Relaxed structures from a DFT study of Ni(dmap)2 adsorbed on Ni-terminated δ-Ni2Si(100) (axes b < a < c)

They can include metastable forms and reference structures, such as a clean host or a free molecule. Learned potentials proposed many of the starting structures, and made any amorphous part.

A slab (C10H24N2Ni73O2Si36), relaxed in rev-vdW-DF2 with the first 48 atoms held:
147
Lattice="13.1821 0 0 -5.6624 11.904 0 0 0 25" pbc="T T F"
Ni -0.02 1.707 6
Ni 10.021 3.691 6
Ni 6.881 5.675 6
Ni 3.74 7.659 6
Ni 0.599 9.643 6
Ni -2.542 11.627 6
Ni 4.464 1.849 6.646
Ni 1.323 3.833 6.646
Ni -1.818 5.817 6.646
Ni 8.223 7.801 6.646
Ni 5.083 9.785 6.646
Ni 1.942 11.769 6.646
Si 8.826 1.8 6.872
Si 5.686 3.784 6.872
Si 2.545 5.768 6.872
Si -0.596 7.752 6.872
Si -3.737 9.736 6.872
Si 6.305 11.72 6.872
Si 2.235 1.8 7.232
Si -0.905 3.784 7.232
Si 9.136 5.768 7.232
Si 5.995 7.752 7.232
Si 2.854 9.736 7.232
Si -0.286 11.72 7.232
Ni 11.055 1.849 7.459
Ni 7.914 3.833 7.459
Ni 4.773 5.817 7.459
Ni 1.632 7.801 7.459
Ni -1.508 9.785 7.459
Ni -4.649 11.769 7.459
Ni 6.571 1.707 8.104
Ni 3.43 3.691 8.104
Ni 0.289 5.675 8.104
Ni -2.851 7.659 8.104
Ni 7.19 9.643 8.104
Ni 4.049 11.627 8.104
Ni 3.47 0.277 8.508
Ni 0.33 2.261 8.508
Ni 10.371 4.245 8.508
Ni 7.23 6.229 8.508
Ni 4.09 8.213 8.508
Ni 0.949 10.197 8.508
Ni 12.169 0.135 9.154
Ni 9.028 2.119 9.154
Ni 5.887 4.103 9.154
Ni 2.747 6.087 9.154
Ni -0.394 8.071 9.154
Ni -3.535 10.055 9.154
Si 7.802 0.189 9.328
Si 8.431 8.117 9.328
Si 5.286 10.107 9.337
Si 4.663 2.174 9.358
Si 1.527 4.155 9.367
Si -1.612 6.136 9.358
Si 1.185 0.141 9.778
Si 11.229 2.123 9.78
Si 8.091 4.115 9.784
Si 4.949 6.095 9.79
Si 1.807 8.08 9.789
Si -1.327 10.068 9.78
Ni 5.558 0.11 9.916
Ni 2.417 2.088 9.93
Ni -0.723 4.072 9.928
Ni 9.322 6.056 9.923
Ni 6.182 8.043 9.891
Ni 3.038 10.029 9.893
Ni 6.892 2.224 10.537
Ni 3.753 4.204 10.536
Ni 0.614 6.191 10.538
Ni -2.521 8.172 10.531
Ni 10.023 0.207 10.6
Ni 7.492 10.138 10.602
Ni 0.022 1.767 11.026
Ni 10.05 3.75 11.038
Ni 6.916 5.722 11.041
Ni 3.775 7.714 11.039
Ni 0.632 9.7 11.04
Ni -2.507 11.678 11.033
Ni 4.454 1.834 11.591
Ni 1.31 3.816 11.599
Ni -1.831 5.806 11.593
Ni 8.197 7.782 11.556
Ni 5.07 9.761 11.573
Ni 1.94 11.746 11.556
Si -3.79 9.671 12.149
Si 8.789 1.726 12.2
Ni 11.051 1.828 12.171
Ni 7.891 3.804 12.219
Ni 4.755 5.779 12.204
Si 5.993 7.73 12.191
Ni 1.61 7.775 12.208
Si 2.845 9.736 12.192
Ni -1.524 9.753 12.206
Si 6.251 11.622 12.237
Si -0.298 11.701 12.234
Ni -4.665 11.757 12.19
Si 2.237 1.791 12.259
Si 5.634 3.702 12.344
Si -0.917 3.786 12.254
Si 2.495 5.694 12.325
Si 9.12 5.756 12.252
Si -0.645 7.673 12.338
Ni 6.559 1.655 12.893
Ni 3.404 3.654 12.92
Ni 0.265 5.639 12.921
Ni -2.894 7.637 12.885
Ni 7.179 9.6 13.046
Ni 4.031 11.601 13.045
H 3.91 8.037 14.22
H -0.153 1.406 14.26
H 7.076 0.09 14.762
H -3.332 9.251 14.847
H 2.514 9.699 14.84
H -4.521 11.541 14.757
O 7.04 9.44 14.986
Ni 5.612 10.645 15.048
O 4.163 11.818 14.977
C -0.534 1.468 15.285
H 11.629 1.88 15.264
H 5.268 7.516 15.261
C 4.255 7.941 15.255
C 7.541 0.329 15.735
H 7.762 1.406 15.762
H 3.566 7.262 15.794
H 9.072 7.95 15.798
C -3.863 9.022 15.787
C 2.956 9.932 15.823
C -4.917 11.342 15.771
N 12.609 0.119 15.883
H 0.125 2.134 15.874
N 4.285 9.268 15.897
C 8.05 9.846 15.922
C 3.157 11.434 15.925
H 6.817 0.099 16.532
H -4.202 11.748 16.514
H -3.179 9.232 16.625
H 2.279 9.54 16.606
H 7.633 9.646 16.932
H 3.564 11.677 16.93
C 12.221 0.271 17.3
H 5.704 8.669 17.338
C 4.689 9.086 17.305
H 11.216 0.711 17.35
H -0.254 0.947 17.817
H 4.001 8.38 17.81
H 4.665 10.042 17.841
H 6.562 11.206 17.812

A slab (C10H24N2Ni73O2Si36), relaxed in rev-vdW-DF2 with the first 48 atoms held:
147
Lattice="13.1821 0 0 -5.6624 11.904 0 0 0 25" pbc="T T F"
Ni -0.02 1.707 6
Ni 10.021 3.691 6
Ni 6.881 5.675 6
Ni 3.74 7.659 6
Ni 0.599 9.643 6
Ni -2.542 11.627 6
Ni 4.464 1.849 6.646
Ni 1.323 3.833 6.646
Ni -1.818 5.817 6.646
Ni 8.223 7.801 6.646
Ni 5.083 9.785 6.646
Ni 1.942 11.769 6.646
Si 8.826 1.8 6.872
Si 5.686 3.784 6.872
Si 2.545 5.768 6.872
Si -0.596 7.752 6.872
Si -3.737 9.736 6.872
Si 6.305 11.72 6.872
Si 2.235 1.8 7.232
Si -0.905 3.784 7.232
Si 9.136 5.768 7.232
Si 5.995 7.752 7.232
Si 2.854 9.736 7.232
Si -0.286 11.72 7.232
Ni 11.055 1.849 7.459
Ni 7.914 3.833 7.459
Ni 4.773 5.817 7.459
Ni 1.632 7.801 7.459
Ni -1.508 9.785 7.459
Ni -4.649 11.769 7.459
Ni 6.571 1.707 8.104
Ni 3.43 3.691 8.104
Ni 0.289 5.675 8.104
Ni -2.851 7.659 8.104
Ni 7.19 9.643 8.104
Ni 4.049 11.627 8.104
Ni 3.47 0.277 8.508
Ni 0.33 2.261 8.508
Ni 10.371 4.245 8.508
Ni 7.23 6.229 8.508
Ni 4.09 8.213 8.508
Ni 0.949 10.197 8.508
Ni 12.169 0.135 9.154
Ni 9.028 2.119 9.154
Ni 5.887 4.103 9.154
Ni 2.747 6.087 9.154
Ni -0.394 8.071 9.154
Ni -3.535 10.055 9.154
Si 7.802 0.187 9.327
Si 8.433 8.12 9.328
Si 5.286 10.111 9.349
Si 4.663 2.172 9.359
Si 1.527 4.156 9.365
Si -1.611 6.136 9.359
Si 1.185 0.139 9.784
Si 11.233 2.123 9.775
Si 8.091 4.118 9.779
Si 4.948 6.095 9.793
Si 1.807 8.078 9.789
Si -1.33 10.065 9.784
Ni 5.557 0.106 9.924
Ni 2.417 2.087 9.926
Ni -0.723 4.07 9.931
Ni 9.322 6.057 9.922
Ni 6.182 8.047 9.881
Ni 3.038 10.027 9.901
Ni 6.89 2.228 10.529
Ni 3.757 4.206 10.54
Ni 0.613 6.187 10.538
Ni -2.523 8.173 10.535
Ni 10.033 0.21 10.592
Ni 7.492 10.14 10.596
Ni 0.021 1.763 11.036
Ni 10.048 3.743 11.037
Ni 6.913 5.722 11.042
Ni 3.773 7.716 11.044
Ni 0.625 9.688 11.041
Ni -2.505 11.672 11.039
Ni 4.454 1.827 11.591
Ni 1.311 3.813 11.596
Ni -1.829 5.798 11.591
Ni 8.202 7.784 11.553
Ni 5.064 9.775 11.588
Ni 1.932 11.731 11.553
Si 8.78 1.724 12.13
Ni 11.05 1.823 12.172
Ni 7.888 3.806 12.215
Si 9.124 5.749 12.245
Ni 4.752 5.778 12.222
Si 5.981 7.722 12.156
Ni 1.608 7.763 12.209
Si -3.782 9.663 12.204
Ni -1.523 9.748 12.219
Si 2.83 9.72 12.207
Ni -4.669 11.747 12.184
Si 2.236 1.786 12.251
Si 5.63 3.697 12.339
Si -0.915 3.777 12.26
Si 2.494 5.685 12.335
Si -0.646 7.666 12.339
Si 6.244 11.623 12.335
Si -0.293 11.697 12.255
Ni 6.567 1.654 12.883
Ni 3.402 3.645 12.921
Ni 0.263 5.631 12.922
Ni -2.891 7.622 12.892
Ni 7.179 9.585 13.007
Ni 3.994 11.591 13.028
H -0.424 1.573 14.511
H 4.261 7.904 14.469
H 10.609 1.825 14.636
H 6.37 7.482 14.733
Ni 5.662 10.658 14.845
H 0.873 0.424 14.912
O 7.098 9.436 14.9
O 4.179 11.809 14.933
H 2.918 8.947 14.992
H 8.173 1.986 15.086
H 8.816 7.429 15.114
C 0.087 1.065 15.338
C 3.753 8.326 15.345
C 10.157 1.212 15.447
C 6.822 8.155 15.492
C 8.883 1.888 15.924
H 0.552 1.825 15.997
H 3.347 7.494 15.955
C 8.126 7.536 15.968
N 12.321 0.231 16.103
N 4.672 9.157 16.143
H 9.099 2.901 16.3
H 7.951 6.534 16.389
C 11.17 1.038 16.57
C 5.824 8.362 16.621
H 8.405 1.3 16.722
H 8.606 8.17 16.729
H -5.017 10.872 16.839
H 11.51 2.023 16.949
H 3.148 10.406 16.864
H 5.487 7.386 17.027
C 7.391 11.544 17.231
C 3.916 9.73 17.263
H 10.691 0.499 17.402
H 6.309 8.919 17.436
H 0.349 0.428 17.845
H 3.429 8.935 17.861
H 4.586 10.299 17.921
H 6.706 10.972 17.869

A slab (C10H24N2Ni73O2Si36), relaxed in rev-vdW-DF2 with the first 48 atoms held:
147
Lattice="13.1821 0 0 -5.6624 11.904 0 0 0 25" pbc="T T F"
Ni -0.02 1.707 6
Ni 10.021 3.691 6
Ni 6.881 5.675 6
Ni 3.74 7.659 6
Ni 0.599 9.643 6
Ni -2.542 11.627 6
Ni 4.464 1.849 6.646
Ni 1.323 3.833 6.646
Ni -1.818 5.817 6.646
Ni 8.223 7.801 6.646
Ni 5.083 9.785 6.646
Ni 1.942 11.769 6.646
Si 8.826 1.8 6.872
Si 5.686 3.784 6.872
Si 2.545 5.768 6.872
Si -0.596 7.752 6.872
Si -3.737 9.736 6.872
Si 6.305 11.72 6.872
Si 2.235 1.8 7.232
Si -0.905 3.784 7.232
Si 9.136 5.768 7.232
Si 5.995 7.752 7.232
Si 2.854 9.736 7.232
Si -0.286 11.72 7.232
Ni 11.055 1.849 7.459
Ni 7.914 3.833 7.459
Ni 4.773 5.817 7.459
Ni 1.632 7.801 7.459
Ni -1.508 9.785 7.459
Ni -4.649 11.769 7.459
Ni 6.571 1.707 8.104
Ni 3.43 3.691 8.104
Ni 0.289 5.675 8.104
Ni -2.851 7.659 8.104
Ni 7.19 9.643 8.104
Ni 4.049 11.627 8.104
Ni 3.47 0.277 8.508
Ni 0.33 2.261 8.508
Ni 10.371 4.245 8.508
Ni 7.23 6.229 8.508
Ni 4.09 8.213 8.508
Ni 0.949 10.197 8.508
Ni 12.169 0.135 9.154
Ni 9.028 2.119 9.154
Ni 5.887 4.103 9.154
Ni 2.747 6.087 9.154
Ni -0.394 8.071 9.154
Ni -3.535 10.055 9.154
Si 7.801 0.187 9.327
Si 8.433 8.119 9.327
Si 5.286 10.111 9.346
Si 4.663 2.172 9.359
Si 1.527 4.156 9.366
Si -1.611 6.136 9.359
Si 1.185 0.14 9.783
Si 11.233 2.123 9.775
Si 8.091 4.117 9.779
Si 4.948 6.094 9.793
Si 1.807 8.078 9.79
Si -1.33 10.065 9.784
Ni 5.557 0.106 9.924
Ni 2.417 2.087 9.927
Ni -0.723 4.07 9.931
Ni 9.322 6.057 9.922
Ni 6.182 8.047 9.881
Ni 3.038 10.027 9.9
Ni 6.89 2.228 10.529
Ni 3.756 4.206 10.54
Ni 0.613 6.187 10.538
Ni -2.523 8.173 10.535
Ni 10.032 0.21 10.591
Ni 7.493 10.14 10.592
Ni 0.019 1.764 11.036
Ni 10.047 3.744 11.036
Ni 6.914 5.722 11.042
Ni 3.772 7.715 11.044
Ni 0.625 9.687 11.042
Ni -2.504 11.671 11.039
Ni 4.454 1.827 11.592
Ni 1.311 3.812 11.597
Ni -1.83 5.798 11.591
Ni 8.203 7.785 11.552
Ni 5.065 9.774 11.584
Ni 1.932 11.73 11.552
Si 8.779 1.723 12.131
Ni 11.048 1.823 12.171
Ni 7.888 3.806 12.216
Ni 4.752 5.778 12.222
Si 9.123 5.75 12.246
Si 5.983 7.723 12.156
Ni 1.607 7.762 12.211
Si -3.781 9.665 12.201
Ni -1.522 9.747 12.22
Si 2.83 9.716 12.205
Ni -4.669 11.749 12.182
Si 2.236 1.786 12.253
Si 5.63 3.697 12.341
Si -0.916 3.777 12.259
Si 2.495 5.684 12.335
Si -0.647 7.665 12.341
Si 6.244 11.626 12.327
Si -0.293 11.697 12.255
Ni 6.567 1.653 12.884
Ni 3.402 3.645 12.922
Ni 0.263 5.63 12.922
Ni -2.892 7.623 12.892
Ni 7.18 9.591 13.001
Ni 3.994 11.585 13.023
H -0.513 1.609 14.51
H 4.324 7.87 14.465
H 10.525 1.813 14.655
H 6.445 7.488 14.734
Ni 5.659 10.653 14.845
H 0.821 0.504 14.906
O 7.119 9.461 14.896
O 4.15 11.773 14.93
H 2.96 8.886 14.983
H 8.085 1.894 15.101
H 8.891 7.504 15.114
C 0.016 1.118 15.335
C 3.805 8.282 15.339
C 10.091 1.179 15.459
C 6.878 8.174 15.491
C 8.797 1.813 15.939
H 3.414 7.441 15.947
H 0.457 1.892 15.995
C 8.197 7.592 15.968
N 12.281 0.252 16.102
N 4.706 9.129 16.14
H 8.981 2.83 16.321
H 8.051 6.585 16.389
C 11.107 1.021 16.579
C 5.874 8.359 16.619
H 8.336 1.206 16.733
H 8.661 8.239 16.728
H -5.015 10.937 16.824
H 3.155 10.343 16.865
H 11.42 2.011 16.969
H 5.559 7.376 17.025
C 7.373 11.583 17.224
C 3.937 9.682 17.262
H 10.646 0.46 17.406
H 6.347 8.927 17.434
H 0.31 0.478 17.84
H 3.467 8.875 17.856
H 4.594 10.262 17.922
H 6.71 10.986 17.861

A slab (C10H24N2Ni73O2Si36), relaxed in rev-vdW-DF2 with the first 48 atoms held:
147
Lattice="13.1821 0 0 -5.6624 11.904 0 0 0 25" pbc="T T F"
Ni -0.02 1.707 6
Ni 10.021 3.691 6
Ni 6.881 5.675 6
Ni 3.74 7.659 6
Ni 0.599 9.643 6
Ni -2.542 11.627 6
Ni 4.464 1.849 6.646
Ni 1.323 3.833 6.646
Ni -1.818 5.817 6.646
Ni 8.223 7.801 6.646
Ni 5.083 9.785 6.646
Ni 1.942 11.769 6.646
Si 8.826 1.8 6.872
Si 5.686 3.784 6.872
Si 2.545 5.768 6.872
Si -0.596 7.752 6.872
Si -3.737 9.736 6.872
Si 6.305 11.72 6.872
Si 2.235 1.8 7.232
Si -0.905 3.784 7.232
Si 9.136 5.768 7.232
Si 5.995 7.752 7.232
Si 2.854 9.736 7.232
Si -0.286 11.72 7.232
Ni 11.055 1.849 7.459
Ni 7.914 3.833 7.459
Ni 4.773 5.817 7.459
Ni 1.632 7.801 7.459
Ni -1.508 9.785 7.459
Ni -4.649 11.769 7.459
Ni 6.571 1.707 8.104
Ni 3.43 3.691 8.104
Ni 0.289 5.675 8.104
Ni -2.851 7.659 8.104
Ni 7.19 9.643 8.104
Ni 4.049 11.627 8.104
Ni 3.47 0.277 8.508
Ni 0.33 2.261 8.508
Ni 10.371 4.245 8.508
Ni 7.23 6.229 8.508
Ni 4.09 8.213 8.508
Ni 0.949 10.197 8.508
Ni 12.169 0.135 9.154
Ni 9.028 2.119 9.154
Ni 5.887 4.103 9.154
Ni 2.747 6.087 9.154
Ni -0.394 8.071 9.154
Ni -3.535 10.055 9.154
Si -1.612 6.133 9.331
Si 8.429 8.122 9.338
Si 5.278 10.112 9.332
Si 7.804 0.189 9.363
Si 4.668 2.171 9.365
Si 1.528 4.152 9.357
Si 1.186 0.14 9.782
Si 11.231 2.13 9.786
Si 8.091 4.109 9.789
Si 4.948 6.095 9.79
Si 1.813 8.085 9.777
Si -1.335 10.062 9.779
Ni 5.558 0.103 9.933
Ni 2.418 2.088 9.924
Ni -0.721 4.072 9.924
Ni 9.322 6.057 9.898
Ni 6.181 8.048 9.88
Ni 3.035 10.029 9.925
Ni 10.034 0.24 10.536
Ni 6.896 2.222 10.539
Ni 3.755 4.206 10.537
Ni 0.62 6.188 10.53
Ni -2.546 8.156 10.601
Ni 7.502 10.13 10.595
Ni 0.008 1.764 11.037
Ni 10.055 3.734 11.045
Ni 6.913 5.724 11.039
Ni 3.77 7.713 11.037
Ni 0.634 9.693 11.036
Ni -2.505 11.686 11.03
Ni 4.45 1.829 11.596
Ni 1.308 3.818 11.589
Ni -1.849 5.798 11.561
Ni 8.217 7.767 11.574
Ni 5.077 9.763 11.56
Ni 1.93 11.752 11.595
Si -0.648 7.686 12.146
Si 2.222 1.799 12.248
Ni 11.033 1.815 12.221
Ni 7.894 3.797 12.212
Si 9.133 5.745 12.203
Ni 4.746 5.785 12.213
Si 5.977 7.736 12.156
Ni 1.618 7.768 12.204
Si -3.788 9.641 12.227
Ni -1.523 9.776 12.194
Si 6.261 11.637 12.235
Ni -4.66 11.745 12.175
Si 8.775 1.718 12.341
Si 5.634 3.705 12.321
Si -0.923 3.769 12.254
Si 2.492 5.684 12.338
Si 2.847 9.717 12.253
Si -0.288 11.712 12.267
Ni 6.544 1.67 12.921
Ni 3.403 3.65 12.919
Ni 0.246 5.648 12.88
Ni 4.034 11.577 12.898
Ni -2.857 7.629 13.049
Ni 7.175 9.596 13.01
H -3.072 11.445 14.329
H 6.489 6.367 14.401
H 7.915 5.403 14.84
H 5.428 8.223 14.76
H -1.602 9.82 14.776
H -0.095 7.777 14.857
O 7.093 9.479 14.924
O -2.92 7.496 14.974
Ni 8.671 8.482 14.977
C 7.072 5.981 15.245
H 4.669 10.53 15.206
C -3.472 11.43 15.35
H -4.532 11.719 15.322
C 5.954 8.831 15.524
H -0.685 6.327 15.718
H 6.427 5.309 15.845
C -0.602 7.424 15.768
C -1.97 9.558 15.786
C -1.982 8.043 15.914
N -3.354 10.073 15.91
H 2.756 0.255 15.964
C 4.995 9.887 16.043
N 7.59 7.081 16.083
H 4.098 9.423 16.481
H -1.301 10.031 16.534
H 0.026 7.686 16.634
C 6.48 7.915 16.617
H 9.226 5.947 16.758
H 5.482 10.522 16.799
H -2.366 7.771 16.918
H 5.674 7.273 17.025
C 8.362 6.474 17.182
C -3.781 10.133 17.317
H 6.887 8.524 17.44
H -4.833 10.447 17.356
H 7.735 5.753 17.74
H -3.677 9.155 17.801
H 8.707 7.248 17.877
H -3.169 10.867 17.877
